Relaxed structures: amorphous Ge43As26Te31

A learned potential made each cell by melting and quenching, and DFT then relaxed it at 0 K.

A cell of the glass, with its volume free (26 As, 43 Ge and 31 Te atoms), relaxed in r2SCAN+rVV10:
100
Lattice="14.0865 0 0 0 14.0865 0 0 0 14.0865" pbc="T T T"
Ge 12.27 0.256 0.071
Ge 1.263 3.411 0.25
Te 2.945 9.223 0.682
Ge 1.788 11.837 0.778
Ge 10.082 5.024 1.034
As 10.506 8.813 1.153
Ge 3.891 13.293 1.341
As 5.006 3.242 1.459
Ge 10.843 11.387 1.472
Ge 12.425 5.879 1.622
Te 10.109 2.459 1.739
Ge 7.797 5.847 1.806
As 7.005 9.678 1.792
Te 7.812 13.683 2.333
As 12.593 8.213 2.374
As 12.889 0.292 2.516
Ge 1.664 3.562 2.7
Ge 4.717 9.699 2.652
Ge 4.347 1.243 2.833
As 1.146 13.845 2.754
As 6.798 3.902 3.002
Te 3.129 5.62 3.051
As 8.092 7.914 3.125
As 4.126 11.949 3.397
Ge 11.937 2.235 3.673
Te 13.441 4.457 3.659
Ge 11.959 12.214 3.73
Ge 8.267 1.9 3.835
As 2.205 1.622 4.077
Te 1.079 9.967 4.078
Ge 6.239 12.791 4.238
Ge 11.718 7.751 4.657
As 4.246 8.358 4.729
Ge 0.497 12.5 4.784
As 5.676 0.948 4.935
Ge 6.499 7.303 4.95
Te 10.185 5.624 4.954
Ge 5.964 4.875 5.142
Te 10.064 13.473 5.248
Te 10.512 9.943 5.473
Ge 10.875 1.985 5.943
Ge 2.708 12.494 6.131
As 4.413 10.389 6.232
Ge 3.962 3.817 6.302
As 6.662 11.441 6.328
As 13.438 7.225 6.356
Ge 0.366 9.422 6.522
As 4.087 0.392 6.763
As 13.105 0.981 6.836
Te 7.709 3.652 6.761
Ge 12.497 10.888 7.02
As 3.023 5.919 7.343
Te 7.479 7.893 7.271
Ge 11.633 13.199 7.413
Te 0.66 4.78 7.516
Ge 9.528 6.169 7.565
As 5.9 13.214 7.898
Ge 11.693 7.448 8.143
As 5.604 2.951 8.167
As 4.343 9.311 8.447
Ge 1.894 9.716 8.52
Te 1.705 12.339 8.664
Te 10.96 4.034 8.971
Ge 12.926 1.963 9.117
Te 1.553 2.5 9.106
Te 11.905 9.784 9.322
Ge 4.822 11.544 9.509
Te 8.875 1 9.616
Ge 10.315 12.792 9.576
Ge 3.711 5.653 9.753
As 12.501 5.929 9.937
As 5.913 4.54 10.038
Te 7.439 11.157 10.152
Te 8.456 7.416 10.523
Te 4.06 0.847 10.581
Te 12.704 13.778 10.59
Te 1.058 8.521 10.696
As 1.803 4.503 10.869
Ge 10.704 6.588 11.528
Ge 3.276 7.355 11.519
Ge 7.301 13.67 11.474
Ge 5.14 2.896 11.751
Ge 4.059 11.517 11.917
Ge 10.593 1.017 11.968
Ge 8.758 9.627 12.028
As 1.789 12.229 12.333
Te 10.174 4.299 12.63
Ge 4.52 9.215 12.576
As 3.178 3.957 12.848
Te 0.24 1.526 12.887
Te 11.801 8.542 12.937
Te 9.445 12.851 12.914
Ge 2.78 0.337 12.975
Ge 6.781 8.846 13.539
Te 6.684 2.109 13.717
Te 6.371 6.194 13.712
Te 0.076 5.702 13.753
Te 5.757 12.388 13.759
Ge 3.306 6.263 13.975
Te 12.988 11.71 14.053

A cell of the glass, with its volume free (26 As, 43 Ge and 31 Te atoms), relaxed in r2SCAN+rVV10:
100
Lattice="14.0929 0 0 0 14.0929 0 0 0 14.0929" pbc="T T T"
As 10.409 1.23 0.22
Ge 6.923 3.668 0.156
Ge 3.579 7.147 0.182
As 4.585 2.833 0.262
As 2.624 9.398 0.32
Ge 12.15 3.044 0.496
Ge 13.562 5.938 0.658
Ge 8.333 10.139 0.712
As 10.408 11.538 0.753
Ge 2.183 13.564 0.804
Te 2.057 5.173 1.049
Ge 5.954 10.883 1.117
Te 6.199 13.548 1.437
Ge 5.649 6.775 1.518
Te 10.741 5.139 1.658
Ge 0.203 2.687 1.812
Ge 0.215 12.506 1.809
Te 13.869 8.221 1.939
As 9.396 8.455 2.108
As 7.718 2.712 2.305
Ge 3.798 13.816 2.629
Ge 5.264 2.853 2.69
Ge 13.479 0.53 2.807
Te 10.788 0.577 2.757
Ge 8.523 4.885 3.107
Ge 7.514 7.224 3.109
Ge 1.921 7.029 3.156
As 5.019 9.893 3.191
Ge 11.052 11.899 3.211
Te 4.729 5.25 3.54
Te 1.08 10.925 3.767
Te 8.385 12.097 3.77
Ge 3.565 11.73 3.909
As 3.615 1.658 4.103
Te 12.63 3.895 4.333
Ge 7.046 9.952 4.724
Ge 0.522 5.617 4.764
As 11.4 7.664 4.804
Te 0.078 14.091 5.276
As 9.384 4.44 5.381
Ge 7.001 7.486 5.601
Te 11.584 10.061 5.848
As 9.464 6.819 6.057
Te 2.585 8.626 6.064
Ge 4.708 0.772 6.225
Te 7.294 0.926 6.208
Ge 4.041 12.494 6.193
Ge 13.129 2.188 6.276
Ge 13.201 6.867 6.35
Te 2.152 4.232 6.358
Te 6.94 4.508 6.535
Ge 8.387 12.608 6.543
Te 10.74 1.263 6.916
Te 6.125 11.097 7.001
Ge 3.518 6.446 7.514
Ge 0.36 8.687 7.521
As 2.211 11.846 7.763
As 0.264 3.3 8.133
Te 12.407 5.193 8.235
Ge 10.416 10.443 8.281
As 3.764 1.382 8.486
Ge 9.908 6.861 8.577
Ge 8.431 4.793 8.745
Te 8.17 8.884 8.673
Te 12.702 12.52 8.819
Te 1.131 14.06 8.77
Ge 10.041 2.711 9.009
Ge 4.421 3.89 9.06
Te 1.382 6.788 9.261
Ge 13.905 10.241 9.51
Te 3.912 11.446 9.697
As 11.774 8.89 9.802
As 5.159 13.824 9.79
Te 8.25 1.091 10.181
Te 12.284 2.111 10.417
As 6.615 4.292 10.406
As 2.927 8.435 10.628
As 10.337 12.654 11.07
Te 3.005 4.139 11.347
As 6.408 6.535 11.451
Ge 10.933 10.27 11.616
Te 9.796 4.868 11.734
Te 7.745 12.218 11.702
As 3.826 0.365 11.811
As 1.071 11.538 11.799
Ge 3.984 6.513 11.902
Ge 7.978 2.944 12.04
Te 13.38 6.302 12.122
Te 8.412 9.422 12.209
Ge 12.189 3.978 12.26
As 1.245 9.122 12.37
Ge 3.119 12.38 12.954
As 4.605 10.41 13.179
As 5.744 0.875 13.263
Ge 11.346 13.267 13.284
Te 1.045 1.419 13.593
Ge 13.425 11.851 13.645
Ge 7.196 6.066 13.809
As 11.944 9.871 13.85
Ge 9.548 7.056 14.034

A cell of the glass, with its volume free (26 As, 43 Ge and 31 Te atoms), relaxed in r2SCAN+rVV10:
100
Lattice="14.1712 0 0 0 14.1712 0 0 0 14.1712" pbc="T T T"
As 3.349 7.948 0.024
Te 3.937 11.603 0.008
Te 13.047 12.021 0.444
Ge 12.647 5.661 0.596
As 0.477 4.244 1.041
Ge 10.46 11.374 1.345
Te 12.109 1.184 1.494
Ge 4.109 2.716 1.47
Ge 2.549 9.857 1.522
Ge 9.054 13.533 1.469
Te 7.994 8.182 1.657
As 2.088 0.091 1.828
As 5.864 0.965 1.81
As 5.403 4.823 1.836
Ge 3.747 6.602 1.992
Ge 4.941 12.863 2.074
Te 8.849 3.984 2.216
Ge 13.916 13.712 2.418
As 11.922 6.456 2.816
Te 7.4 11.848 2.928
As 2.189 2.31 2.951
Ge 9.963 7.938 3.275
Te 1.56 6.302 3.366
Te 4.837 8.555 3.441
As 11.163 4.214 3.467
Te 10.94 10.358 3.71
As 7.305 2.917 4.1
Te 10.174 0.499 4.206
Ge 5.822 0.795 4.342
Ge 5.685 4.739 4.328
Te 0.764 10.379 4.349
Te 4.204 12.348 4.604
Ge 2.477 8.406 4.659
Ge 0.012 13.938 4.899
Ge 3.6 1.803 4.99
Ge 7.871 13.492 5.128
Te 14.021 2.395 5.255
Ge 7.22 6.256 5.637
Ge 9.62 7.201 5.626
As 3.707 4.177 5.761
Ge 2.341 13.846 5.789
Ge 10.884 4.953 5.949
Ge 12.087 8.313 5.931
Te 13.466 6.092 5.998
As 12.576 12.772 6.345
Te 8.586 2.888 6.359
As 10.936 0.393 6.745
Ge 8.51 11.535 6.717
Te 6.089 8.383 6.831
Ge 0.924 10.424 7.045
Ge 8.655 8.995 7.143
As 12.327 2.401 7.202
Te 2.476 8.305 7.269
Ge 5.192 3.839 7.725
As 7.44 4.839 7.66
Te 5.976 11.716 7.742
As 1.976 12.556 7.955
Ge 12.96 9.354 8.066
As 13.744 12.877 8.531
Te 5.086 1.459 8.67
Ge 13.457 5.38 8.741
Te 9.896 12.444 8.87
Ge 13.458 1.108 9
Te 10.758 5.258 9.119
Ge 6.148 7.141 9.331
Ge 10.943 10.143 9.349
Ge 7.704 1.012 9.448
Te 3.847 5.598 9.39
As 9.047 8.568 9.586
As 13.767 7.716 9.748
Te 1.544 2.041 9.911
Ge 6.83 12.752 10.008
Ge 1.945 8.307 10.54
Te 5.142 9.22 10.749
Ge 7.628 10.395 10.762
Te 11.595 1.051 10.857
Ge 7.146 4.781 10.873
As 0.374 4.128 10.971
Te 4.429 13.179 11.089
Ge 10.688 6.081 11.587
Ge 12.295 7.982 11.708
Te 1.371 10.665 11.683
Te 11.599 10.496 11.837
As 4.84 5.257 11.85
Te 7.548 2.094 11.976
Ge 12.752 2.952 12.174
Te 8.336 6.418 12.624
Ge 1.708 6.956 12.698
Ge 5.55 7.526 12.842
Ge 5.554 0.545 13.006
Ge 1.748 4.495 13.085
As 3.387 2.517 13.239
Te 8.075 13.022 13.155
As 11.113 4.374 13.303
As 7.596 10.421 13.264
As 1.673 0.717 13.642
As 13.708 7.674 13.674
Ge 13.931 2.172 14.134
As 9.69 9.404 14.106
Ge 0.568 9.977 14.114

A cell of the glass, with its volume free (26 As, 43 Ge and 31 Te atoms), relaxed in r2SCAN+rVV10:
100
Lattice="14.2756 0 0 0 14.2756 0 0 0 14.2756" pbc="T T T"
Te 5.387 11.889 0.043
Ge 8.447 12.172 0.014
Ge 1.099 6.678 0.18
Ge 5.532 8.565 0.404
Ge 11.885 5.27 0.602
Te 1.932 4.223 0.661
Te 5.671 5.542 1.039
Te 4.573 1.714 1.057
Ge 12.715 2.883 1.261
Te 8.718 9.569 1.286
Ge 7.158 1.664 1.447
Ge 11.445 10.011 1.401
As 2.161 10.976 1.615
Te 0.166 14.023 1.737
Ge 11.834 13.656 1.995
Te 10.525 1.659 2.209
Ge 0.375 7.679 2.391
As 3.942 9.353 2.368
Ge 7.664 4.014 2.49
Ge 4.813 13.04 2.522
Te 12.1 7.012 2.621
As 0.05 10.133 2.593
Te 7.404 13.696 2.814
Ge 5.394 5.97 3.6
As 5.509 10.757 3.636
Te 11.097 11.728 3.575
As 13.801 3.224 3.9
Ge 0.103 0.866 4.065
Ge 2.025 3.832 4.114
Ge 3.582 7.645 4.135
Te 7.62 7.235 4.16
As 1.355 6.65 4.394
Te 5.743 3.522 4.455
Te 2.657 0.84 4.764
As 1.092 10.569 4.83
As 4.1 11.241 5.611
Te 10.488 14.259 5.675
Ge 13.1 13.992 5.821
Ge 0.751 8.452 6.079
Ge 4.303 8.871 6.143
Te 9.912 4.449 6.158
Te 6.349 0.153 6.305
Ge 13.749 3.475 6.336
Ge 6.672 8.179 6.393
Te 8.148 10.378 6.512
Ge 13.944 11.76 6.506
Te 2.037 4.203 6.972
Ge 12.322 5.43 7.028
Ge 6.069 11.891 6.959
As 12.719 8.354 7.09
As 11.86 10.737 7.221
Ge 2.007 1.547 7.268
Ge 10.017 2.034 7.272
Ge 13.765 1.165 7.635
As 6.366 5.99 7.586
Te 2.603 8.118 7.938
Ge 7.865 1.121 8.169
Ge 8.682 5.504 8.353
As 1.258 11.726 8.48
Te 9.684 7.869 8.798
As 3.595 0.616 8.964
Ge 11.759 1.816 8.965
Te 9.06 13.288 9.155
As 4.526 2.883 9.284
As 13.742 7.839 9.29
Ge 0.168 13.767 9.35
Te 12.747 4.192 9.394
Te 5.199 11.495 9.416
Ge 7.033 8.856 9.721
As 11.808 10.954 9.687
Te 5.499 6.668 9.934
Ge 14.121 10.207 9.918
As 6.775 2.318 10.011
Ge 11.584 7.303 10.516
Te 8.94 4.203 10.63
Ge 1.781 0.745 10.683
As 12.517 13.102 10.656
As 1.603 3.234 10.775
Ge 7.113 12.643 10.836
Ge 10.763 0.669 10.973
Ge 11.339 5.032 11.509
As 3.894 3.519 11.605
Ge 6.5 0.605 11.773
As 8.602 11.058 11.948
As 7.073 9.142 12.211
As 14.192 10.16 12.394
As 3.62 12.075 12.359
Te 11.304 8.86 12.639
Ge 4.37 1.36 12.794
Ge 0.322 3.769 12.84
Ge 13.758 12.64 12.791
As 13.378 5.982 12.928
As 2.391 14.185 12.907
Te 12.895 1.8 12.957
Te 3.222 7.999 13.167
Te 8.454 1.089 13.433
Ge 8.965 8.026 13.405
Ge 2.111 10.41 13.439
Te 11.307 12.434 14.029
Te 9.314 5.493 14.201

A cell of the glass, with its volume free (26 As, 43 Ge and 31 Te atoms), relaxed in r2SCAN+rVV10:
100
Lattice="14.2455 0 0 0 14.2455 0 0 0 14.2455" pbc="T T T"
As 3.269 1.658 0.195
Te 10.717 2.483 0.167
Te 9.682 12.704 0.426
Ge 8.331 8.202 0.632
Ge 3.163 11.435 0.566
Te 14.019 8.172 0.717
As 12.408 4.342 0.898
Ge 8.062 5.808 1.154
Ge 0.868 10.561 1.304
Te 6.985 2.243 1.506
Ge 2.345 7.278 1.46
Te 5.415 5.961 1.714
Te 1.577 4.642 1.777
Te 4.938 9.937 1.904
Ge 4.217 3.307 2
Te 11.382 6.324 2.428
Ge 0.409 1.031 2.799
As 8.521 9.346 2.777
Te 12.372 13.784 2.765
Ge 14.004 11.845 3.126
Te 11.076 9.615 3.202
As 9.191 5.198 3.279
Te 1.908 13.248 4.024
Te 1.552 7.27 4.139
Ge 7.044 2.332 4.176
Ge 8.228 7.341 4.192
Ge 5.875 6.428 4.296
Te 5.348 0.253 4.539
As 9.093 1.123 4.877
Te 3.635 3.612 4.86
Te 7.791 11.43 4.943
Te 14.183 2.404 5.02
Ge 10.851 11.385 5.25
Ge 3.808 7.566 5.359
Te 3.838 10.199 5.43
Te 13.553 10.686 5.427
As 6.039 4.246 5.533
Ge 7.516 13.797 5.929
Te 11.166 4.341 6.172
Ge 3.558 1.172 6.451
As 9.05 7.709 6.516
Ge 0.812 12.691 6.461
Ge 6.101 10.451 6.707
Ge 10.069 2.119 6.902
Ge 13.868 0.704 7
Ge 10.475 9.711 7.191
Te 11.378 14.06 7.311
Te 14.042 7.644 7.437
As 6.839 8.188 7.511
Te 1.665 3.894 7.729
Ge 9.191 5.329 7.796
Te 3.901 6.887 7.963
Ge 1.928 10.892 7.96
Te 5.655 1.805 8.1
As 7.179 13.943 8.342
Ge 5.684 11.983 8.632
Te 3.358 13.105 8.62
As 8.884 10.902 8.707
Ge 11.991 8.529 8.831
Ge 1.467 6.226 8.864
Ge 14.216 2.31 8.97
As 8.915 2.617 9.011
As 12.672 4.255 9.307
As 7.749 8.907 9.712
Te 10.471 6.617 9.83
Te 14.104 11.861 9.778
Ge 9.668 0.086 9.926
Te 6.372 4.649 10.069
Ge 10.875 3.04 10.406
As 3.224 2.885 10.536
Ge 5.823 10.3 10.466
As 10.31 11.785 10.506
Ge 12.351 10.058 10.793
As 1.234 1.426 10.932
As 3.836 8.898 10.935
Te 11.771 0.781 11.368
As 1.217 6.342 11.353
Ge 13.616 4.679 11.547
As 5.586 14.108 11.497
As 6.906 6.675 11.645
Ge 1.659 12.486 11.806
As 7.857 0.891 11.871
As 3.131 4.905 11.994
Ge 6.694 3.097 12.208
Ge 4.527 1.896 12.4
Ge 10.268 4.241 12.491
Ge 0.179 9.298 12.472
As 2.576 10.197 12.594
Ge 9.14 11.165 12.614
As 14.2 2.583 12.682
Ge 6.701 10.989 12.664
Ge 4.769 7.383 12.79
Ge 7.983 4.976 13.096
As 12.067 5.8 13.113
Te 10.243 8.869 13.206
Te 13.804 11.828 13.561
Ge 1.928 3.554 13.692
As 5.573 12.911 13.651
Ge 6.167 9.047 14.032
Ge 7.617 14.233 14.221

A cell of the glass, with its volume free (26 As, 43 Ge and 31 Te atoms), relaxed in r2SCAN+rVV10:
100
Lattice="14.1688 0 0 0 14.1688 0 0 0 14.1688" pbc="T T T"
Ge 4.481 4.225 0.018
Ge 9.474 4.924 0.814
Te 3.709 12.395 0.864
Ge 13.351 6.405 1.301
As 0.715 4.294 1.48
Ge 8.16 10.802 1.544
Ge 10.485 7.086 1.586
Te 7.819 8.164 1.594
Te 0.923 8.493 1.693
Te 13.888 12.241 1.795
Ge 10.485 11.666 2.245
Ge 3.628 7.662 2.343
As 4.432 3.71 2.373
Ge 5.636 13.477 2.397
Te 12.139 1.415 2.532
Te 7.497 1.727 2.503
Ge 4.135 10.353 2.472
Ge 8.034 4.247 2.742
As 5.969 5.628 2.675
As 2.556 5.201 2.83
As 11.182 9.337 3.037
As 2.531 0.955 3.25
Ge 13.51 10.135 3.309
Ge 13.69 3.322 3.591
Te 6.484 11.151 3.602
Ge 1.272 13.044 3.696
Te 11.323 5.313 4.177
As 4.391 14.111 4.501
Te 2.665 11.032 4.629
Ge 5.932 1.807 4.703
Ge 12.004 0.128 4.779
Te 9.93 12.661 4.918
As 1.207 2.083 5.035
Ge 9.006 4.599 4.984
Ge 2.572 4.121 5.084
Ge 5.847 5.771 5.131
As 10.82 8.531 5.362
Te 0.138 7.29 5.513
As 8.347 8.501 5.533
Te 4.233 7.798 5.601
As 14.068 13.263 5.729
As 13.718 10.827 5.781
As 4.836 3.69 5.975
Ge 13.12 4.819 6.207
As 7.494 0.673 6.276
Ge 11.243 10.763 6.263
Ge 2.29 6.203 6.401
As 7.881 6.217 6.438
Ge 9.025 2.607 6.561
Te 11.532 1.855 6.735
Te 3.669 0.136 7.761
Ge 8.34 9.4 7.902
Ge 13.252 8.165 8.005
As 6.264 10.772 8.035
Ge 6.115 0.927 8.311
As 2.311 9.802 8.371
Te 11.978 5.83 8.489
As 10.165 11.037 8.491
Te 14.129 2.848 8.84
As 6.084 3.35 8.787
Ge 2.389 6.253 8.84
Te 8.703 3.577 9.036
Te 13.602 12.716 9.077
Ge 4.573 9.392 9.31
Te 4.883 6.788 9.524
As 2.302 3.893 9.691
Te 8.257 7.483 9.694
As 1.033 8.097 9.675
As 11.612 9.544 9.846
Ge 1.777 11.636 10.005
Te 10.619 0.474 10.065
Ge 2.963 13.855 10.237
Ge 0.616 0.621 10.251
Ge 6.842 11.633 10.284
As 6.754 14.105 10.508
Te 4.949 2.948 11.174
Ge 9.747 8.856 11.317
Ge 12.554 11.356 11.343
Ge 13.441 3.409 11.432
Ge 8.63 1.465 11.583
Te 4.84 10.59 11.674
As 1.31 4.754 11.796
Ge 11.383 4.834 11.755
As 8.706 11.073 11.827
Ge 10.543 12.813 11.901
Ge 4.73 0.304 11.984
As 13.559 1.065 12.338
Te 0.768 10.859 12.309
Te 13.096 6.837 12.722
Te 7.868 5.276 12.861
Ge 6.713 7.761 13.213
Ge 6.56 2.979 13.388
Ge 10.783 7.975 13.439
Ge 2.165 3.498 13.698
Te 4.146 6.865 13.738
Ge 7.2 12.069 13.702
Te 1.586 0.964 13.761
Te 11.076 3.163 13.912
Te 9.181 14.003 13.907
Te 11.636 10.356 14.02
